Relaxed surfaces of K5F7Mg2Se2Cu10Sb4 (I4/mmm)

Miller indices refer to the conventional cell with roughly a = 4.0 Å, c = 61.6 Å. A slab's termination, or an adsorbate's site, needn't be the most stable one. Unless it was free, the lattice is the bulk crystal's, which may come from another functional.

A (001) slab (10 Cu, 7 F, 5 K, 2 Mg, 4 Sb and 2 Se atoms), relaxed in r2SCAN with the first 20 atoms held:
30
Lattice="4.0219 0 0 0 4.0219 0 0 0 43.4925" pbc="T T F"
Mg 0 0 12.338
F 2.011 0 12.326
F 0 2.011 12.326
K 2.011 2.011 14.216
Se 0 0 15.396
Cu 2.011 0 17.023
Cu 0 2.011 17.023
Cu 0 0 18.662
Sb 2.011 2.011 18.771
Sb 0 0 21.264
Cu 2.011 2.011 21.418
Cu 2.011 0 23.036
Cu 0 2.011 23.036
Cu 0 0 24.654
Sb 2.011 2.011 24.809
Sb 0 0 27.302
Cu 2.011 2.011 27.411
Cu 2.011 0 29.05
Cu 0 2.011 29.05
Se 2.011 2.011 30.676
K 0 0 7.762
F 2.011 2.011 7.845
F 0 0 10.363
K 2.011 2.011 10.401
K 0 0 31.901
F 2.011 0 33.778
F 0 2.011 33.778
Mg 2.011 2.011 33.822
K 0 0 35.765
F 2.011 2.011 35.76

A (001) slab (10 Cu, 7 F, 5 K, 2 Mg, 4 Sb and 2 Se atoms), relaxed in r2SCAN with the first 21 atoms held:
30
Lattice="4.0219 0 0 0 4.0219 0 0 0 44.195" pbc="T T F"
Cu 2.011 2.011 12.226
Sb 0 0 12.335
Sb 2.011 2.011 14.828
Cu 0 0 14.982
Cu 2.011 0 16.6
Cu 0 2.011 16.6
Cu 2.011 2.011 18.218
Sb 0 0 18.373
Sb 2.011 2.011 20.866
Cu 0 0 20.975
Cu 2.011 0 22.614
Cu 0 2.011 22.614
Se 0 0 24.24
K 2.011 2.011 25.42
Mg 0 0 27.298
F 2.011 0 27.31
F 0 2.011 27.31
K 2.011 2.011 29.221
F 0 0 29.276
K 0 0 31.857
F 2.011 2.011 31.857
K 0 0 7.613
Se 2.011 2.011 8.995
Cu 2.011 0 10.574
Cu 0 2.011 10.574
F 0 0 34.408
K 2.011 2.011 34.554
Mg 0 0 36.334
F 2.011 0 36.458
F 0 2.011 36.458
